Relaxed structures from a DFT study of CH2CN(CH2)CH2 adsorbed on Si-terminated NiSi2(111)

They can include metastable forms and reference structures, such as a clean host or a free molecule. Learned potentials proposed many of the starting structures, and made any amorphous part.

A slab (C4H6NNi36Si72), relaxed in rev-vdW-DF2 with the first 54 atoms held:
119
Lattice="11.5344 0 0 -5.7672 9.9891 0 0 0 27.5" pbc="T T F"
Si 0 2.22 6
Si 3.845 2.22 6
Si 7.69 2.22 6
Si -1.922 5.55 6
Si 1.922 5.55 6
Si 5.767 5.55 6
Si -3.845 8.879 6
Si 0 8.879 6
Si 3.845 8.879 6
Ni 1.922 1.11 6.785
Ni 5.767 1.11 6.785
Ni 9.612 1.11 6.785
Ni 0 4.44 6.785
Ni 3.845 4.44 6.785
Ni 7.69 4.44 6.785
Ni -1.922 7.769 6.785
Ni 1.922 7.769 6.785
Ni 5.767 7.769 6.785
Si 0 0 7.57
Si 3.845 0 7.57
Si 7.69 0 7.57
Si -1.922 3.33 7.57
Si 1.922 3.33 7.57
Si 5.767 3.33 7.57
Si -3.845 6.659 7.57
Si 0 6.659 7.57
Si 3.845 6.659 7.57
Si 1.922 1.11 9.139
Si 5.767 1.11 9.139
Si 9.612 1.11 9.139
Si 0 4.44 9.139
Si 3.845 4.44 9.139
Si 7.69 4.44 9.139
Si -1.922 7.769 9.139
Si 1.922 7.769 9.139
Si 5.767 7.769 9.139
Ni 0 0 9.924
Ni 3.845 0 9.924
Ni 7.69 0 9.924
Ni -1.922 3.33 9.924
Ni 1.922 3.33 9.924
Ni 5.767 3.33 9.924
Ni -3.845 6.659 9.924
Ni 0 6.659 9.924
Ni 3.845 6.659 9.924
Si 0 2.22 10.709
Si 3.845 2.22 10.709
Si 7.69 2.22 10.709
Si -1.922 5.55 10.709
Si 1.922 5.55 10.709
Si 5.767 5.55 10.709
Si -3.845 8.879 10.709
Si 0 8.879 10.709
Si 3.845 8.879 10.709
Si -1.89 3.315 12.281
Si 1.965 3.306 12.271
Si 5.789 3.306 12.27
Si -3.811 6.639 12.281
Si 0.03 6.638 12.281
Si 3.876 6.634 12.277
Si -5.729 9.975 12.277
Si -1.891 9.98 12.27
Si 1.947 9.975 12.276
Ni 0.053 2.205 13.049
Ni 7.707 2.203 13.049
Ni 5.793 5.513 13.049
Ni -3.801 8.873 13.048
Ni 0.024 8.872 13.05
Ni 3.88 2.198 13.095
Ni -1.889 5.53 13.068
Ni 1.963 5.512 13.052
Ni 3.878 8.861 13.064
Si 9.649 1.107 13.776
Si 1.944 7.739 13.779
Si 5.816 7.741 13.777
Si 1.957 1.087 13.887
Si 5.806 1.087 13.887
Si 0.04 4.417 13.859
Si 3.881 4.418 13.887
Si 7.722 4.417 13.854
Si -1.886 7.753 13.854
Si 0.067 2.2 15.449
Si 5.824 5.501 15.45
Si -3.772 8.848 15.446
Si 3.898 2.186 15.485
Si 7.732 2.196 15.451
Si -1.866 5.516 15.459
Si 1.978 5.503 15.454
Si 3.904 8.848 15.452
Si 0.044 8.852 15.451
Ni 9.667 1.109 16.028
Ni 1.956 7.723 16.033
Ni 5.85 7.72 16.03
Ni 1.961 1.065 16.208
Ni 5.835 1.069 16.208
Ni 0.058 4.408 16.167
Ni 3.901 4.421 16.208
Ni 7.744 4.406 16.162
Ni -1.864 7.737 16.163
Si -1.869 3.276 16.885
Si 1.972 3.298 16.915
Si 5.824 3.299 16.912
Si -3.809 6.638 16.883
Si 0.076 6.642 16.886
Si 3.901 6.717 16.903
Si 2.054 9.913 16.902
Si 5.745 9.911 16.898
Si -1.87 9.953 16.914
C 5.142 9.574 18.698
C 3.914 7.418 18.774
C 2.663 9.581 18.775
N 3.909 8.858 18.867
H 4.826 7.027 19.25
H 8.546 0.578 19.25
H 3.028 7.012 19.287
H 1.869 9.015 19.287
H 1.003 0.541 19.651
C -5.703 9.984 19.771
H 5.479 9.786 20.787

A slab (C4H6NNi36Si72), relaxed in rev-vdW-DF2 with the first 54 atoms held:
119
Lattice="11.5344 0 0 -5.7672 9.9891 0 0 0 27.5" pbc="T T F"
Si 0 2.22 6
Si 3.845 2.22 6
Si 7.69 2.22 6
Si -1.922 5.55 6
Si 1.922 5.55 6
Si 5.767 5.55 6
Si -3.845 8.879 6
Si 0 8.879 6
Si 3.845 8.879 6
Ni 1.922 1.11 6.785
Ni 5.767 1.11 6.785
Ni 9.612 1.11 6.785
Ni 0 4.44 6.785
Ni 3.845 4.44 6.785
Ni 7.69 4.44 6.785
Ni -1.922 7.769 6.785
Ni 1.922 7.769 6.785
Ni 5.767 7.769 6.785
Si 0 0 7.57
Si 3.845 0 7.57
Si 7.69 0 7.57
Si -1.922 3.33 7.57
Si 1.922 3.33 7.57
Si 5.767 3.33 7.57
Si -3.845 6.659 7.57
Si 0 6.659 7.57
Si 3.845 6.659 7.57
Si 1.922 1.11 9.139
Si 5.767 1.11 9.139
Si 9.612 1.11 9.139
Si 0 4.44 9.139
Si 3.845 4.44 9.139
Si 7.69 4.44 9.139
Si -1.922 7.769 9.139
Si 1.922 7.769 9.139
Si 5.767 7.769 9.139
Ni 0 0 9.924
Ni 3.845 0 9.924
Ni 7.69 0 9.924
Ni -1.922 3.33 9.924
Ni 1.922 3.33 9.924
Ni 5.767 3.33 9.924
Ni -3.845 6.659 9.924
Ni 0 6.659 9.924
Ni 3.845 6.659 9.924
Si 0 2.22 10.709
Si 3.845 2.22 10.709
Si 7.69 2.22 10.709
Si -1.922 5.55 10.709
Si 1.922 5.55 10.709
Si 5.767 5.55 10.709
Si -3.845 8.879 10.709
Si 0 8.879 10.709
Si 3.845 8.879 10.709
Si -1.885 3.315 12.277
Si 1.954 3.322 12.27
Si 5.792 3.315 12.276
Si -3.812 6.644 12.281
Si 0.042 6.634 12.271
Si 3.868 6.637 12.27
Si -5.732 9.97 12.281
Si -1.894 9.968 12.281
Si 1.953 9.963 12.277
Ni 0.044 2.216 13.049
Ni 3.868 2.213 13.049
Ni 5.785 5.533 13.05
Ni 0.04 8.841 13.049
Ni 3.872 8.844 13.048
Ni 7.722 2.201 13.064
Ni -1.87 5.533 13.052
Ni 1.959 5.53 13.095
Ni -3.811 8.86 13.068
Si 5.788 1.08 13.777
Si 9.661 1.082 13.778
Si 7.726 4.436 13.779
Si 1.958 1.093 13.854
Si 0.037 4.419 13.887
Si 3.884 4.418 13.887
Si -1.883 7.747 13.859
Si 5.8 7.747 13.854
Si 1.96 7.75 13.887
Si 0.07 2.194 15.45
Si 0.051 8.831 15.45
Si 3.908 8.832 15.446
Si 3.887 2.194 15.451
Si 7.747 2.184 15.453
Si -1.854 5.525 15.454
Si 1.978 5.52 15.485
Si 5.813 5.525 15.451
Si -3.788 8.847 15.458
Ni 5.796 1.062 16.029
Ni 9.696 1.063 16.03
Ni 7.746 4.434 16.033
Ni 1.979 1.079 16.162
Ni 0.045 4.4 16.208
Ni 3.915 4.401 16.208
Ni -1.866 7.735 16.168
Ni 5.825 7.735 16.163
Ni 1.981 7.758 16.208
Si 7.746 0.058 16.9
Si 1.978 3.295 16.912
Si 5.899 3.254 16.903
Si 9.59 3.253 16.903
Si -3.791 6.602 16.886
Si 0.052 6.632 16.915
Si 3.903 6.632 16.913
Si -5.731 9.968 16.883
Si -1.849 9.97 16.886
C 7.738 0.749 18.699
C 6.493 2.893 18.776
C 8.992 2.89 18.774
N 7.741 2.175 18.866
H 5.697 2.302 19.253
H 9.785 2.295 19.251
H 6.588 3.865 19.286
H 8.9 3.86 19.288
H 1.96 8.852 19.657
C 1.963 9.938 19.774
H 7.726 0.356 20.789

A slab (C4H6NNi36Si72), relaxed in rev-vdW-DF2 with the first 54 atoms held:
119
Lattice="11.5344 0 0 -5.7672 9.9891 0 0 0 27.5" pbc="T T F"
Si 0 2.22 6
Si 3.845 2.22 6
Si 7.69 2.22 6
Si -1.922 5.55 6
Si 1.922 5.55 6
Si 5.767 5.55 6
Si -3.845 8.879 6
Si 0 8.879 6
Si 3.845 8.879 6
Ni 1.922 1.11 6.785
Ni 5.767 1.11 6.785
Ni 9.612 1.11 6.785
Ni 0 4.44 6.785
Ni 3.845 4.44 6.785
Ni 7.69 4.44 6.785
Ni -1.922 7.769 6.785
Ni 1.922 7.769 6.785
Ni 5.767 7.769 6.785
Si 0 0 7.57
Si 3.845 0 7.57
Si 7.69 0 7.57
Si -1.922 3.33 7.57
Si 1.922 3.33 7.57
Si 5.767 3.33 7.57
Si -3.845 6.659 7.57
Si 0 6.659 7.57
Si 3.845 6.659 7.57
Si 1.922 1.11 9.139
Si 5.767 1.11 9.139
Si 9.612 1.11 9.139
Si 0 4.44 9.139
Si 3.845 4.44 9.139
Si 7.69 4.44 9.139
Si -1.922 7.769 9.139
Si 1.922 7.769 9.139
Si 5.767 7.769 9.139
Ni 0 0 9.924
Ni 3.845 0 9.924
Ni 7.69 0 9.924
Ni -1.922 3.33 9.924
Ni 1.922 3.33 9.924
Ni 5.767 3.33 9.924
Ni -3.845 6.659 9.924
Ni 0 6.659 9.924
Ni 3.845 6.659 9.924
Si 0 2.22 10.709
Si 3.845 2.22 10.709
Si 7.69 2.22 10.709
Si -1.922 5.55 10.709
Si 1.922 5.55 10.709
Si 5.767 5.55 10.709
Si -3.845 8.879 10.709
Si 0 8.879 10.709
Si 3.845 8.879 10.709
Si 1.954 3.317 12.278
Si 5.79 3.312 12.277
Si 9.632 3.272 12.275
Si -3.819 6.635 12.274
Si 0.029 6.644 12.281
Si 3.871 6.679 12.275
Si -5.721 9.974 12.267
Si -1.883 9.979 12.287
Si 1.952 9.977 12.281
Ni 0.036 2.181 13.05
Ni -1.896 5.484 13.02
Ni 5.777 5.549 13.03
Ni 1.962 5.555 13.047
Ni 3.875 2.205 13.057
Ni 7.698 2.185 13.083
Ni -3.805 8.848 13.063
Ni 0.04 8.865 13.073
Ni 3.899 8.912 13.086
Si 0.051 4.402 13.784
Si 3.878 4.419 13.845
Si 7.692 4.415 13.811
Si -1.876 7.722 13.762
Si 1.986 7.776 13.842
Si 1.962 1.08 13.862
Si 5.78 1.084 13.915
Si 9.641 1.141 13.945
Si 5.798 7.764 13.868
Si -1.874 5.425 15.376
Si 5.755 5.545 15.401
Si 2.017 5.553 15.43
Si -3.746 8.826 15.446
Si 0.091 2.18 15.455
Si 3.892 2.218 15.462
Si 7.688 2.206 15.508
Si 0.051 8.852 15.495
Si 3.938 8.969 15.486
Ni 0.114 4.393 16.044
Ni -1.823 7.6 15.999
Ni 7.658 4.449 16.084
Ni 2.052 7.815 16.127
Ni 2.017 1.045 16.16
Ni 5.752 1.048 16.239
Ni 3.888 4.434 16.16
Ni 5.837 7.79 16.181
Ni 9.659 1.235 16.286
Si 0.164 6.611 16.789
Si 0.056 0.033 16.949
Si 7.747 0.018 16.946
Si 1.969 3.289 16.902
Si 5.796 3.316 16.924
Si 7.701 6.621 16.902
Si 3.922 6.656 16.89
Si -1.923 9.793 17
Si -1.874 3.608 17.073
C -2.475 7.145 18.082
C -2.364 8.596 18.549
N -1.658 6.179 18.716
C -0.24 6.502 18.688
C -1.995 4.755 18.775
H -3.348 8.964 18.894
H 8.498 4.655 19.111
H 0.354 5.734 19.203
H -0.043 7.48 19.152
H -1.661 8.716 19.388
H -1.328 4.298 19.522

A slab (C4H6NNi36Si72), relaxed in rev-vdW-DF2 with the first 54 atoms held:
119
Lattice="11.5344 0 0 -5.7672 9.9891 0 0 0 27.5" pbc="T T F"
Si 0 2.22 6
Si 3.845 2.22 6
Si 7.69 2.22 6
Si -1.922 5.55 6
Si 1.922 5.55 6
Si 5.767 5.55 6
Si -3.845 8.879 6
Si 0 8.879 6
Si 3.845 8.879 6
Ni 1.922 1.11 6.785
Ni 5.767 1.11 6.785
Ni 9.612 1.11 6.785
Ni 0 4.44 6.785
Ni 3.845 4.44 6.785
Ni 7.69 4.44 6.785
Ni -1.922 7.769 6.785
Ni 1.922 7.769 6.785
Ni 5.767 7.769 6.785
Si 0 0 7.57
Si 3.845 0 7.57
Si 7.69 0 7.57
Si -1.922 3.33 7.57
Si 1.922 3.33 7.57
Si 5.767 3.33 7.57
Si -3.845 6.659 7.57
Si 0 6.659 7.57
Si 3.845 6.659 7.57
Si 1.922 1.11 9.139
Si 5.767 1.11 9.139
Si 9.612 1.11 9.139
Si 0 4.44 9.139
Si 3.845 4.44 9.139
Si 7.69 4.44 9.139
Si -1.922 7.769 9.139
Si 1.922 7.769 9.139
Si 5.767 7.769 9.139
Ni 0 0 9.924
Ni 3.845 0 9.924
Ni 7.69 0 9.924
Ni -1.922 3.33 9.924
Ni 1.922 3.33 9.924
Ni 5.767 3.33 9.924
Ni -3.845 6.659 9.924
Ni 0 6.659 9.924
Ni 3.845 6.659 9.924
Si 0 2.22 10.709
Si 3.845 2.22 10.709
Si 7.69 2.22 10.709
Si -1.922 5.55 10.709
Si 1.922 5.55 10.709
Si 5.767 5.55 10.709
Si -3.845 8.879 10.709
Si 0 8.879 10.709
Si 3.845 8.879 10.709
Si -1.9 3.304 12.276
Si 1.965 3.306 12.278
Si 5.799 3.309 12.279
Si -3.823 6.647 12.271
Si 3.889 6.647 12.271
Si 0.034 6.653 12.276
Si -5.735 9.959 12.272
Si -1.888 9.972 12.279
Si 1.955 9.97 12.279
Ni -1.912 5.544 13.046
Ni 1.983 5.546 13.048
Ni 0.034 2.172 13.051
Ni 3.882 2.198 13.062
Ni 7.722 2.196 13.062
Ni 5.803 5.532 13.068
Ni -3.813 8.857 13.066
Ni 0.036 8.862 13.063
Ni 3.884 8.857 13.068
Si 0.036 4.421 13.647
Si 1.967 1.084 13.858
Si 5.804 1.088 13.868
Si 9.643 1.083 13.862
Si 3.889 4.414 13.859
Si 7.721 4.413 13.858
Si 5.805 7.747 13.872
Si -1.886 7.756 13.857
Si 1.962 7.756 13.861
Si 0.06 2.166 15.456
Si 3.906 2.183 15.466
Si 7.738 2.18 15.464
Si -1.878 5.526 15.453
Si 2 5.527 15.452
Si 5.824 5.513 15.456
Si -3.787 8.846 15.453
Si 3.9 8.847 15.457
Si 0.058 8.851 15.465
Ni 0.062 4.407 15.845
Ni 1.985 1.077 16.16
Ni 5.823 1.075 16.173
Ni 9.663 1.08 16.164
Ni 3.903 4.399 16.163
Ni 7.748 4.397 16.16
Ni -1.86 7.74 16.159
Ni 1.975 7.739 16.164
Ni 5.825 7.735 16.182
Si 1.886 3.349 16.899
Si 5.824 3.302 16.905
Si -1.769 3.352 16.896
Si 0.056 6.518 16.898
Si -3.776 6.619 16.905
Si 3.889 6.62 16.908
Si -5.712 9.969 16.905
Si -1.872 9.952 16.903
Si 1.98 9.955 16.905
C -1.189 3.691 18.723
C 1.267 3.679 18.787
C 0.029 5.822 18.787
N 0.032 4.395 18.982
H 1.183 2.681 19.241
H -0.878 6.248 19.241
H 2.087 4.234 19.272
H 0.919 6.255 19.271
H 8.667 2.724 19.574
C 9.602 3.262 19.749
H -1.629 3.434 20.786

A slab (C4H6NNi36Si72), relaxed in rev-vdW-DF2 with the first 54 atoms held:
119
Lattice="11.5344 0 0 -5.7672 9.9891 0 0 0 27.5" pbc="T T F"
Si 0 2.22 6
Si 3.845 2.22 6
Si 7.69 2.22 6
Si -1.922 5.55 6
Si 1.922 5.55 6
Si 5.767 5.55 6
Si -3.845 8.879 6
Si 0 8.879 6
Si 3.845 8.879 6
Ni 1.922 1.11 6.785
Ni 5.767 1.11 6.785
Ni 9.612 1.11 6.785
Ni 0 4.44 6.785
Ni 3.845 4.44 6.785
Ni 7.69 4.44 6.785
Ni -1.922 7.769 6.785
Ni 1.922 7.769 6.785
Ni 5.767 7.769 6.785
Si 0 0 7.57
Si 3.845 0 7.57
Si 7.69 0 7.57
Si -1.922 3.33 7.57
Si 1.922 3.33 7.57
Si 5.767 3.33 7.57
Si -3.845 6.659 7.57
Si 0 6.659 7.57
Si 3.845 6.659 7.57
Si 1.922 1.11 9.139
Si 5.767 1.11 9.139
Si 9.612 1.11 9.139
Si 0 4.44 9.139
Si 3.845 4.44 9.139
Si 7.69 4.44 9.139
Si -1.922 7.769 9.139
Si 1.922 7.769 9.139
Si 5.767 7.769 9.139
Ni 0 0 9.924
Ni 3.845 0 9.924
Ni 7.69 0 9.924
Ni -1.922 3.33 9.924
Ni 1.922 3.33 9.924
Ni 5.767 3.33 9.924
Ni -3.845 6.659 9.924
Ni 0 6.659 9.924
Ni 3.845 6.659 9.924
Si 0 2.22 10.709
Si 3.845 2.22 10.709
Si 7.69 2.22 10.709
Si -1.922 5.55 10.709
Si 1.922 5.55 10.709
Si 5.767 5.55 10.709
Si -3.845 8.879 10.709
Si 0 8.879 10.709
Si 3.845 8.879 10.709
Si -1.883 3.308 12.273
Si 1.942 3.318 12.284
Si 5.795 3.313 12.28
Si -3.808 6.639 12.271
Si 0.055 6.626 12.265
Si 3.877 6.656 12.274
Si -5.733 9.973 12.279
Si -1.891 9.971 12.269
Si 1.957 9.969 12.27
Ni 3.861 2.21 13.049
Ni -1.862 5.529 13.048
Ni 5.788 5.54 13.044
Ni 0.04 8.835 13.028
Ni -3.805 8.854 13.048
Ni 0.015 2.195 13.104
Ni 7.741 2.194 13.08
Ni 1.986 5.535 13.096
Ni 3.871 8.882 13.087
Si 5.79 1.077 13.764
Si 7.73 4.439 13.761
Si -1.881 7.743 13.829
Si 5.799 7.754 13.843
Si 1.959 1.083 13.851
Si 9.653 1.084 13.925
Si 0.058 4.43 13.858
Si 3.905 4.41 13.899
Si 1.963 7.752 13.882
Si 3.893 2.19 15.449
Si 7.739 2.185 15.443
Si -1.84 5.542 15.43
Si 5.828 5.546 15.439
Si -3.755 8.829 15.412
Si 0.008 8.793 15.384
Si 0.062 2.208 15.49
Si 2.037 5.529 15.485
Si 3.888 8.862 15.463
Ni 5.785 1.03 16.017
Ni 7.752 4.441 16.007
Ni 5.818 7.766 16.149
Ni 1.974 1.078 16.161
Ni 0.108 4.434 16.167
Ni 3.974 4.386 16.234
Ni -1.873 7.724 16.16
Ni 1.986 7.764 16.219
Ni 9.669 1.083 16.308
Si -5.645 9.938 16.833
Si 5.957 3.216 16.936
Si 2.021 3.307 16.924
Si -1.861 3.409 16.856
Si -3.8 6.6 16.894
Si 0.056 6.648 16.91
Si 3.928 6.618 16.939
Si -1.847 9.951 16.891
Si 1.795 9.955 16.913
C 8.451 0.977 18.267
C 9.784 0.492 18.453
H 4.078 9.387 18.51
N 8.068 2.221 18.715
C 6.67 2.676 18.717
C 9.116 3.237 18.73
H 10.457 1.007 19.146
H 6.034 1.862 19.093
H 8.717 4.191 19.095
H -1.578 2.936 19.373
H 6.605 3.524 19.415
